Relaxed structures: P-6m2 MoP(10-11) on R-3c LaAlO3(11-20)

6 cells of MoP(10-11) on 2 of LaAlO3(11-20), with [2-1-1-3] along [1-102]; the film is strained by +2.9% and −4.4% in the plane and +0.6% along its normal. The learned potential PET-MAD placed the film on the substrate, for up to three pairs of terminations. DFT then relaxed up to 6 Å on each side of the interface, with the rest of the substrate held and the rest of the film rigid, and the same atoms of each slab alone.

The interface (28 Al, 28 La, 36 Mo, 84 O and 36 P atoms), relaxed in r2SCAN+rVV10:
212
Lattice="5.3191 7.5582 0 -5.3598 7.5582 0 0 0 44.8" pbc="T T F"
O 1.663 3.761 7.024
O -1.699 7.576 7.028
O 3.64 7.576 7.028
O 1.642 11.319 7.024
O -0.013 5.671 7.932
O -0.034 13.23 7.932
La -2.687 5.672 7.951
La 2.653 5.672 7.951
La -2.697 9.449 7.993
La 2.642 9.449 7.993
O -0.005 1.888 8.056
Al 0.2 3.797 8.118
Al -0.233 7.542 8.119
Al 5.107 7.542 8.119
O -0.025 9.446 8.056
Al 0.18 11.356 8.118
O -1.448 3.825 9.128
O -3.925 7.513 9.137
O 1.415 7.513 9.137
O -1.469 11.383 9.128
O 1.177 3.83 9.627
O -1.211 7.504 9.628
O 4.129 7.504 9.628
O 1.157 11.388 9.627
O -2.693 9.448 10.612
O 2.646 9.448 10.612
La -0.005 1.89 10.719
La -0.015 5.671 10.739
Al -2.693 7.565 10.715
Al 2.647 7.565 10.715
La -0.025 9.449 10.719
Al -2.698 11.329 10.714
Al 2.641 11.329 10.714
La -0.035 13.229 10.739
O -2.686 5.668 10.806
O 2.654 5.668 10.806
O -1.229 3.7 11.929
O -4.14 7.638 11.931
O 1.199 7.638 11.931
O -1.25 11.258 11.929
O 1.455 3.691 12.197
O -1.487 7.644 12.197
O 3.853 7.644 12.197
O 1.435 11.249 12.197
O -0.015 5.669 13.242
O -0.036 13.227 13.242
Al 0 0 13.393
Al -0.01 3.779 13.393
La -2.685 5.669 13.393
La 2.654 5.669 13.393
Al -0.02 7.558 13.393
La -2.695 9.448 13.393
La 2.644 9.448 13.393
Al -0.03 11.337 13.393
O -0.005 1.89 13.543
O -0.025 9.448 13.543
O -1.42 3.885 14.655
O -3.95 7.452 14.655
O 1.39 7.452 14.655
O -1.441 11.444 14.655
O 1.249 3.885 14.805
O -1.28 7.452 14.805
O 4.06 7.452 14.805
O 1.229 11.444 14.805
O -2.695 9.448 15.917
O 2.644 9.448 15.917
La -0.005 1.89 16.067
Al -2.68 3.779 16.067
Al 2.659 3.779 16.067
La -0.015 5.669 16.067
Al -2.69 7.558 16.067
Al 2.649 7.558 16.067
La -0.025 9.448 16.067
La -0.036 13.227 16.067
O -2.685 5.669 16.218
O 2.654 5.669 16.218
O -1.27 3.673 17.329
O -4.1 7.665 17.329
O 1.239 7.665 17.329
O -1.29 11.231 17.329
O 1.4 3.673 17.48
O -1.431 7.665 17.48
O 3.909 7.665 17.48
O 1.38 11.231 17.48
O -0.015 5.669 18.592
O -0.036 13.227 18.592
Al 0 0 18.742
Al -0.01 3.779 18.742
La -2.685 5.669 18.742
La 2.654 5.669 18.742
Al -0.02 7.558 18.742
La -2.695 9.448 18.742
La 2.644 9.448 18.742
Al -0.03 11.337 18.742
O -0.005 1.89 18.893
O -0.025 9.448 18.893
O -1.478 3.876 19.928
O 1.449 7.465 19.925
O -3.915 7.474 19.977
O -1.476 11.425 19.978
O 1.211 3.849 20.217
O -1.243 7.484 20.216
O 4.102 7.473 20.219
O 1.187 11.418 20.217
O -2.692 9.445 21.328
O 2.654 9.448 21.302
La 0.005 1.864 21.408
Al -2.662 3.777 21.414
La -0.017 5.672 21.38
Al -2.698 7.553 21.444
Al 2.63 7.561 21.414
La -0.034 9.48 21.409
Al -2.695 11.339 21.445
La -0.041 13.224 21.428
O -2.69 5.664 21.522
O 2.644 5.671 21.521
O -1.166 3.712 22.491
O 1.129 7.646 22.481
O -4.143 7.604 22.621
O -1.249 11.295 22.618
O 1.498 3.71 23.02
O -1.527 7.603 23.023
O 3.83 7.606 23.013
O 1.449 11.264 23.009
Al -0.102 3.779 23.949
O 0.018 5.674 23.914
Al 0.085 7.572 23.949
Al -5.27 7.556 24.047
O -0.034 13.223 23.976
O 0.009 1.89 24.125
La -2.71 5.666 24.132
La 2.634 5.671 24.133
Al -0.14 11.335 24.059
O -0.09 9.444 24.152
La -2.696 9.435 24.281
La 2.676 9.464 24.258
O -1.537 3.86 25.02
O 1.534 7.556 25.002
O -3.976 7.563 25.361
O -1.492 11.357 25.358
Mo 0.65 1.386 27.001
P 1.205 3.768 26.987
P 3.939 7.479 26.999
Mo -0.302 10.324 26.995
Mo -1.224 3.916 27.057
Mo 3.35 5.118 27.106
P -0.563 6.272 27.065
Mo -2.958 6.561 27.098
Mo 1.51 7.574 27.068
P 0.502 12.607 27.09
P -2.227 8.861 27.216
P 2.082 9.979 27.197
Mo 0.879 5.369 29.019
Mo -0.879 7.869 29.034
Mo 3.549 9.135 29.032
Mo -2.745 10.434 29.05
Mo 1.76 11.673 29.028
Mo -0.07 14.179 29.036
P 0.64 1.399 29.345
P -1.147 3.924 29.426
P 3.295 5.187 29.413
P -2.947 6.463 29.417
P 1.525 7.697 29.432
P -0.312 10.238 29.354
Mo 0.223 2.989 31.169
Mo -1.579 5.522 31.179
Mo 2.875 6.778 31.182
Mo -3.378 8.047 31.175
Mo 1.077 9.31 31.165
Mo -0.71 11.819 31.171
P 0.851 5.348 31.466
P -0.944 7.872 31.467
P 3.507 9.133 31.461
P -2.721 10.383 31.466
P 1.717 11.648 31.468
P -0.062 14.165 31.461
Mo -0.444 0.647 33.261
Mo -2.231 3.166 33.261
Mo 2.215 4.426 33.261
Mo -4.017 5.685 33.261
Mo 0.429 6.945 33.261
Mo -1.358 9.464 33.261
P 0.192 2.991 33.604
P -1.595 5.511 33.604
P 2.851 6.771 33.604
P -3.382 8.03 33.604
P 1.065 9.29 33.604
P -0.722 11.809 33.604
Mo -0.211 4.596 35.366
Mo -1.997 7.115 35.366
Mo 2.449 8.375 35.366
Mo -3.784 9.635 35.366
Mo 0.662 10.895 35.366
Mo -1.125 13.414 35.366
P -0.424 0.658 35.696
P -2.211 3.178 35.696
P 2.235 4.438 35.696
P -3.997 5.697 35.696
P 0.449 6.957 35.696
P -1.338 9.476 35.696
Mo -0.766 2.31 37.352
Mo -2.553 4.829 37.352
Mo 1.893 6.089 37.352
Mo -4.34 7.349 37.352
Mo 0.106 8.608 37.352
Mo -1.68 11.128 37.352
P -0.161 4.635 37.86
P -1.948 7.154 37.86
P 2.498 8.414 37.86
P -3.734 9.674 37.86
P 0.712 10.933 37.86
P -1.075 13.453 37.86

The strained slab of P-6m2 MoP(10-11) alone (36 Mo and 36 P atoms), relaxed in r2SCAN+rVV10:
72
Lattice="5.3191 7.5582 0 -5.3598 7.5582 0 0 0 24" pbc="T T F"
P 1.297 3.776 6.559
P -0.489 6.295 6.559
P 3.957 7.554 6.559
P -2.276 8.814 6.559
P 2.17 10.074 6.56
P 0.384 12.594 6.559
Mo 0.635 1.417 6.652
Mo -1.152 3.937 6.652
Mo 3.294 5.196 6.652
Mo -2.938 6.456 6.652
Mo 1.508 7.715 6.652
Mo -0.279 10.235 6.652
Mo 0.901 5.39 8.568
Mo -0.886 7.909 8.568
Mo 3.561 9.169 8.568
Mo -2.672 10.429 8.568
Mo 1.774 11.688 8.568
Mo -0.013 14.208 8.568
P 0.661 1.433 8.925
P -1.125 3.953 8.925
P 3.321 5.212 8.925
P -2.912 6.472 8.925
P 1.534 7.732 8.925
P -0.252 10.251 8.925
Mo 0.237 3.026 10.712
Mo -1.549 5.545 10.712
Mo 2.897 6.805 10.712
Mo -3.336 8.065 10.712
Mo 1.11 9.325 10.712
Mo -0.676 11.844 10.712
P 0.878 5.371 10.99
P -0.909 7.891 10.99
P 3.537 9.15 10.99
P -2.696 10.41 10.99
P 1.751 11.67 10.99
P -0.036 14.189 10.99
Mo -0.398 0.68 12.79
Mo -2.185 3.199 12.79
Mo 2.261 4.459 12.79
Mo -3.971 5.719 12.79
Mo 0.475 6.979 12.79
Mo -1.312 9.498 12.79
P 0.238 3.025 13.132
P -1.549 5.544 13.132
P 2.897 6.804 13.132
P -3.336 8.064 13.132
P 1.111 9.323 13.132
P -0.676 11.843 13.132
Mo -0.165 4.629 14.895
Mo -1.951 7.149 14.895
Mo 2.495 8.409 14.895
Mo -3.738 9.668 14.895
Mo 0.708 10.928 14.895
Mo -1.079 13.447 14.895
P -0.378 0.692 15.225
P -2.165 3.211 15.225
P 2.281 4.471 15.225
P -3.951 5.731 15.225
P 0.495 6.991 15.225
P -1.292 9.51 15.225
Mo -0.72 2.343 16.88
Mo -2.507 4.863 16.88
Mo 1.939 6.122 16.88
Mo -4.294 7.382 16.88
Mo 0.152 8.642 16.88
Mo -1.634 11.161 16.88
P -0.115 4.668 17.389
P -1.902 7.188 17.389
P 2.544 8.447 17.389
P -3.688 9.707 17.389
P 0.758 10.967 17.389
P -1.029 13.486 17.389

The interface (28 Al, 28 La, 36 Mo, 84 O and 36 P atoms), relaxed in r2SCAN+rVV10:
212
Lattice="5.3191 7.5582 0 -5.3598 7.5582 0 0 0 44.8" pbc="T T F"
O -1.704 3.759 7.012
O -3.671 7.579 7.01
O 1.669 7.579 7.01
O -1.724 11.317 7.012
O -0.015 5.668 7.905
O -0.036 13.226 7.905
O -0.003 1.89 8.038
La -2.686 5.67 7.951
La 2.654 5.67 7.951
O -0.024 9.448 8.038
La -2.694 9.451 7.995
La 2.645 9.451 7.995
Al -0.229 3.799 8.1
Al -5.141 7.539 8.099
Al 0.199 7.539 8.099
Al -0.25 11.357 8.1
O 1.404 3.832 9.164
O -1.435 7.505 9.16
O 3.905 7.505 9.16
O 1.383 11.39 9.164
O -1.219 3.844 9.589
O -4.151 7.489 9.588
O 1.188 7.489 9.588
O -1.239 11.403 9.589
O -2.695 9.447 10.597
O 2.645 9.447 10.597
La -0.006 1.892 10.719
Al -2.665 3.772 10.715
La -0.016 5.67 10.733
Al -2.705 7.566 10.714
Al 2.634 7.566 10.714
La -0.026 9.45 10.719
Al -2.685 11.33 10.715
La -0.036 13.229 10.733
O -2.683 5.67 10.82
O 2.656 5.67 10.82
O 1.286 3.697 12.01
O -1.315 7.64 12.007
O 4.024 7.64 12.007
O 1.266 11.255 12.01
O -1.396 3.671 12.116
O -3.972 7.663 12.117
O 1.367 7.663 12.117
O -1.417 11.23 12.116
O -0.015 5.669 13.242
O -0.036 13.227 13.242
Al 0 0 13.392
Al -0.01 3.779 13.392
La -2.685 5.669 13.392
La 2.654 5.669 13.392
Al -0.02 7.558 13.392
La -2.695 9.448 13.392
La 2.644 9.448 13.392
Al -0.03 11.337 13.392
O -0.005 1.89 13.543
O -0.025 9.448 13.543
O -1.42 3.885 14.655
O -3.95 7.452 14.655
O 1.39 7.452 14.655
O -1.441 11.444 14.655
O 1.249 3.885 14.805
O -1.28 7.452 14.805
O 4.06 7.452 14.805
O 1.229 11.444 14.805
O -2.695 9.448 15.917
O 2.644 9.448 15.917
La -0.005 1.89 16.067
Al -2.68 3.779 16.067
Al 2.659 3.779 16.067
La -0.015 5.669 16.067
Al -2.69 7.558 16.067
Al 2.649 7.558 16.067
La -0.025 9.448 16.067
La -0.036 13.227 16.067
O -2.685 5.669 16.218
O 2.654 5.669 16.218
O -1.27 3.673 17.329
O -4.1 7.665 17.329
O 1.239 7.665 17.329
O -1.29 11.231 17.329
O 1.4 3.673 17.48
O -1.431 7.665 17.48
O 3.909 7.665 17.48
O 1.38 11.231 17.48
O -0.015 5.669 18.591
O -0.036 13.227 18.591
Al 0 0 18.742
Al -0.01 3.779 18.742
La -2.685 5.669 18.742
La 2.654 5.669 18.742
Al -0.02 7.558 18.742
La -2.695 9.448 18.742
La 2.644 9.448 18.742
Al -0.03 11.337 18.742
O -0.005 1.89 18.892
O -0.025 9.448 18.892
O 1.375 3.881 20.009
O 3.937 7.466 20.013
O -1.31 3.852 20.138
O -4.06 7.475 20.137
O -1.384 7.466 20.059
O 1.278 7.48 20.13
O -1.327 11.406 20.134
O 1.332 11.439 20.058
O -2.705 9.446 21.334
O 2.625 9.447 21.332
La -0.009 1.894 21.382
Al 2.625 3.8 21.412
La -0.017 5.688 21.425
Al -2.665 7.536 21.444
Al 2.68 7.538 21.411
La -0.032 9.446 21.425
Al 2.609 11.354 21.443
La -0.035 13.215 21.421
O -2.675 5.665 21.533
O 2.669 5.669 21.513
O 1.163 3.761 22.52
O 4.131 7.609 22.535
O -1.268 7.615 22.658
O 1.207 11.295 22.656
O -1.494 3.732 22.991
O -3.883 7.563 22.985
O 1.428 7.563 22.967
O -1.498 11.3 22.977
O 0.037 1.893 24.023
Al 0.101 3.763 23.965
O -0.085 5.659 24.023
Al 5.217 7.586 23.968
O -0.036 13.227 24.008
Al -0.138 7.579 24.069
O -0.019 9.445 24.064
La 2.617 9.439 24.148
La -2.721 9.451 24.148
Al 0.062 11.312 24.055
La -2.685 5.654 24.225
La 2.679 5.688 24.187
O 1.556 3.82 25.019
O 3.776 7.603 25.04
O -1.476 7.544 25.376
O 1.351 11.387 25.372
Mo -0.287 6.551 27.028
P -4.131 7.542 26.983
P -1.409 11.261 27.021
Mo 0.631 12.725 27.03
P -0.55 2.488 27.078
Mo 1.51 3.805 27.081
Mo 4.123 7.67 27.066
P 0.519 8.834 27.104
Mo -1.996 8.887 27.116
Mo 2.373 10.351 27.105
P -2.201 5.084 27.216
P 2.094 6.204 27.199
Mo 0.897 1.59 29.029
Mo -0.86 4.094 29.045
Mo 3.57 5.361 29.042
Mo 1.781 7.895 29.041
Mo -0.052 10.403 29.049
Mo -2.727 6.657 29.063
P 1.546 3.921 29.442
P -0.293 6.463 29.378
P 4.19 7.706 29.436
P -2.049 8.967 29.423
P 2.391 10.243 29.426
P 0.622 12.739 29.367
Mo 1.094 5.53 31.181
Mo -0.695 8.043 31.187
Mo 3.757 9.302 31.192
Mo -2.467 10.556 31.196
Mo 1.96 11.825 31.189
Mo 0.197 14.328 31.185
P 0.867 1.571 31.476
P -0.926 4.093 31.479
P 3.524 5.354 31.473
P -2.705 6.605 31.479
P 1.733 7.87 31.48
P -0.045 10.387 31.474
Mo 0.447 3.168 33.275
Mo -1.34 5.687 33.275
Mo 3.106 6.947 33.275
Mo -3.127 8.207 33.275
Mo 1.32 9.466 33.275
Mo -0.467 11.986 33.275
P 1.082 5.513 33.617
P -0.704 8.032 33.617
P 3.742 9.292 33.617
P -2.491 10.551 33.617
P 1.955 11.811 33.617
P 0.169 14.33 33.617
Mo -0.193 0.819 35.379
Mo -1.98 3.338 35.379
Mo 2.467 4.598 35.379
Mo -3.766 5.857 35.379
Mo 0.68 7.117 35.379
Mo -1.107 9.637 35.379
P 0.467 3.18 35.709
P -1.32 5.699 35.709
P 3.126 6.959 35.709
P -3.107 8.219 35.709
P 1.34 9.478 35.709
P -0.447 11.998 35.709
Mo 0.124 4.831 37.365
Mo -1.662 7.35 37.365
Mo 2.784 8.61 37.365
Mo -3.449 9.87 37.365
Mo 0.997 11.13 37.365
Mo -0.789 13.649 37.365
P -0.143 0.857 37.873
P -1.93 3.377 37.873
P 2.516 4.636 37.873
P -3.716 5.896 37.873
P 0.73 7.156 37.873
P -1.057 9.675 37.873

The interface (28 Al, 28 La, 36 Mo, 84 O and 36 P atoms), relaxed in r2SCAN+rVV10:
212
Lattice="5.3191 7.5582 0 -5.3598 7.5582 0 0 0 44.8" pbc="T T F"
O 1.631 3.772 7.01
O -3.703 7.579 6.966
O 1.637 7.579 6.966
O 1.61 11.33 7.01
O -0.18 5.679 7.812
O -0.201 13.237 7.812
La -2.744 5.682 7.934
La 2.596 5.682 7.934
O -0.112 1.883 7.979
O -0.133 9.441 7.979
La -2.757 9.454 7.953
La 2.583 9.454 7.953
Al 0.139 3.81 8.08
Al -5.19 7.535 8.057
Al 0.149 7.535 8.057
Al 0.118 11.368 8.08
O -1.428 3.824 9.162
O -1.378 7.517 9.241
O 3.961 7.517 9.241
O -1.448 11.382 9.162
O -4.096 7.45 9.482
O 1.243 7.45 9.482
O 1.189 3.871 9.551
O 1.169 11.429 9.551
O -2.713 9.449 10.553
O 2.627 9.449 10.553
La -0.02 1.877 10.681
Al -2.672 3.773 10.677
La -0.058 5.689 10.705
Al -2.695 7.564 10.678
Al 2.644 7.564 10.678
La -0.04 9.436 10.681
Al -2.692 11.331 10.677
La -0.078 13.247 10.705
O -2.629 5.666 10.796
O 2.71 5.666 10.796
O -1.248 3.672 11.92
O -1.268 11.23 11.92
O -4.027 7.651 12.031
O -1.364 7.658 12.025
O 1.312 7.651 12.031
O 3.975 7.658 12.025
O 1.436 3.693 12.14
O 1.416 11.251 12.14
O -0.015 5.669 13.205
O -0.036 13.227 13.205
Al 0 0 13.355
Al -0.01 3.779 13.355
La -2.685 5.669 13.355
La 2.654 5.669 13.355
Al -0.02 7.558 13.355
La -2.695 9.448 13.355
La 2.644 9.448 13.355
Al -0.03 11.337 13.355
O -0.005 1.89 13.506
O -0.025 9.448 13.506
O -1.42 3.885 14.617
O -3.95 7.452 14.617
O 1.39 7.452 14.617
O -1.441 11.444 14.617
O 1.249 3.885 14.768
O -1.28 7.452 14.768
O 4.06 7.452 14.768
O 1.229 11.444 14.768
O -2.695 9.448 15.879
O 2.644 9.448 15.879
La -0.005 1.89 16.03
Al -2.68 3.779 16.03
Al 2.659 3.779 16.03
La -0.015 5.669 16.03
Al -2.69 7.558 16.03
Al 2.649 7.558 16.03
La -0.025 9.448 16.03
La -0.036 13.227 16.03
O -2.685 5.669 16.18
O 2.654 5.669 16.18
O -1.27 3.673 17.292
O -4.1 7.665 17.292
O 1.239 7.665 17.292
O -1.29 11.231 17.292
O 1.4 3.673 17.442
O -1.431 7.665 17.442
O 3.909 7.665 17.442
O 1.38 11.231 17.442
O -0.015 5.669 18.554
O -0.036 13.227 18.554
Al 0 0 18.705
Al -0.01 3.779 18.705
La -2.685 5.669 18.705
La 2.654 5.669 18.705
Al -0.02 7.558 18.705
La -2.695 9.448 18.705
La 2.644 9.448 18.705
Al -0.03 11.337 18.705
O -0.005 1.89 18.855
O -0.025 9.448 18.855
O -3.935 7.418 19.947
O 1.412 7.46 19.935
O -1.366 3.877 20.038
O 1.311 3.907 20.032
O -1.391 11.422 20.031
O 4.08 7.464 20.147
O 1.26 11.452 20.107
O -1.26 7.478 20.163
O -2.742 9.431 21.191
O 2.664 9.46 21.212
La 0.013 5.649 21.349
La -0.074 9.457 21.347
La -0.048 13.224 21.329
La -0.031 1.912 21.415
Al 2.626 3.759 21.388
Al -2.704 7.571 21.393
Al 2.637 7.59 21.387
Al 2.631 11.321 21.42
O -2.64 5.664 21.523
O 2.685 5.684 21.502
O 1.15 7.723 22.534
O 1.234 3.738 22.585
O -4.13 7.552 22.587
O -1.463 11.128 22.796
O 1.286 11.199 22.78
O -1.403 3.678 22.851
O 3.845 7.678 22.894
O -1.486 7.776 22.968
O -0.111 5.708 23.848
O -0.201 13.132 23.866
Al -0.016 15.063 23.937
Al 0.104 3.792 24.014
La -2.606 5.698 24.013
La 2.621 5.715 24.042
Al 0.053 7.623 23.998
Al -0.075 11.316 23.954
O 0.043 1.868 24.062
La 2.63 9.501 24.294
La -2.844 9.422 24.359
O -0.115 9.556 24.476
O 1.617 3.932 25.075
O 1.491 7.49 25.056
O -4.175 7.248 25.275
O 2.142 11.617 25.522
Mo 0.093 0.539 27.027
Mo -1.839 3.278 27.049
Mo 2.604 4.329 26.982
Mo -3.621 5.613 27.012
P -1.06 5.599 26.975
Mo 0.894 6.963 27.039
Mo -0.835 9.427 27.016
P -0.36 11.821 27.024
P 3.374 6.684 27.056
P 0.537 2.881 27.262
P -2.797 8.034 27.252
P 1.587 9.302 27.279
Mo 0.248 4.613 29.002
Mo -1.45 7.119 29.015
Mo 3.015 8.372 29.016
Mo 1.129 10.937 29.041
Mo -0.645 13.397 28.978
Mo -3.291 9.624 29.061
P 0.086 0.638 29.375
P -1.75 3.175 29.389
P 2.666 4.417 29.353
P -3.502 5.685 29.359
P 0.979 6.966 29.369
P -0.845 9.481 29.366
Mo -1.295 11.063 31.144
Mo -0.371 2.234 31.158
Mo -2.168 4.758 31.156
Mo 2.29 6.013 31.151
Mo -3.948 7.262 31.151
Mo 0.495 8.53 31.156
P 0.262 4.585 31.442
P 2.929 8.365 31.443
P -0.646 13.402 31.443
P -1.514 7.104 31.453
P -3.305 9.619 31.464
P 1.128 10.875 31.455
Mo 1.633 3.658 33.243
Mo -0.154 6.178 33.243
Mo 4.292 7.437 33.243
Mo -1.941 8.697 33.243
Mo 2.506 9.957 33.243
Mo 0.719 12.476 33.243
P -0.391 2.224 33.585
P -2.178 4.743 33.585
P 2.268 6.003 33.585
P -3.964 7.263 33.585
P 0.482 8.522 33.585
P -1.305 11.042 33.585
Mo -0.794 3.829 35.347
Mo -2.58 6.348 35.347
Mo 1.866 7.608 35.347
Mo -4.367 8.867 35.347
Mo 0.079 10.127 35.347
Mo -1.707 12.647 35.347
P 1.652 3.67 35.677
P -0.134 6.19 35.677
P 4.312 7.449 35.677
P -1.921 8.709 35.677
P 2.525 9.969 35.677
P 0.739 12.488 35.677
Mo 1.31 5.322 37.333
Mo -0.476 7.841 37.333
Mo 3.97 9.101 37.333
Mo -2.263 10.36 37.333
Mo 2.183 11.62 37.333
Mo 0.397 14.139 37.333
P -0.744 3.867 37.841
P -2.531 6.386 37.841
P 1.916 7.646 37.841
P -4.317 8.906 37.841
P 0.129 10.166 37.841
P -1.658 12.685 37.841
